Relaxed crystal structures

Tb2CdGe2 (P4/mbm), relaxed in r2SCAN:
{"group": "P4/mbm", "cell": {"a": 7.311, "c": 4.192}, "sites": [["Tb", "4g", 0.1791, 0.6791, 0], ["Cd", "2b", 0, 0, 0.5], ["Ge", "4h", 0.3794, 0.8794, 0.5]]}

Tb3SnB (Pm-3m), relaxed in r2SCAN:
{"group": "Pm-3m", "cell": {"a": 5.027}, "sites": [["Sn", "1a", 0, 0, 0], ["B", "1b", 0.5, 0.5, 0.5], ["Tb", "3c", 0, 0.5, 0.5]]}

Tb2Zn3Ge5 (Pm), relaxed in r2SCAN:
{"group": "Pm", "cell": {"a": 7.216, "b": 4.188, "c": 6.764, "beta": 89.89}, "sites": [["Tb", "1a", 0, 0, 0], ["Tb", "1b", 0.5065, 0.5, 0.0002], ["Ge", "1a", 0.3395, 0, 0.2557], ["Ge", "1b", 0.8352, 0.5, 0.2422], ["Ge", "1a", 0.673, 0, 0.7426], ["Ge", "1b", 0.1671, 0.5, 0.7398], ["Ge", "1a", 0.3424, 0, 0.6314], ["Zn", "1b", 0.8305, 0.5, 0.6215], ["Zn", "1a", 0.6806, 0, 0.3466], ["Zn", "1b", 0.1635, 0.5, 0.3273]]}

Tb6Al3Sb (Pmc21), relaxed in r2SCAN:
{"group": "Pmc2_1", "cell": {"a": 8.65, "b": 7.932, "c": 7.889}, "sites": [["Tb", "2a", 0, 0.2457, 0], ["Tb", "2b", 0.5, 0.2613, 0.0039], ["Tb", "4c", 0.2464, 0.0784, 0.325], ["Tb", "4c", 0.2476, 0.4275, 0.6775], ["Al", "2a", 0, 0.1329, 0.6199], ["Al", "2a", 0, 0.3688, 0.3847], ["Al", "2b", 0.5, 0.3728, 0.3775], ["Sb", "2b", 0.5, 0.1225, 0.6246]]}
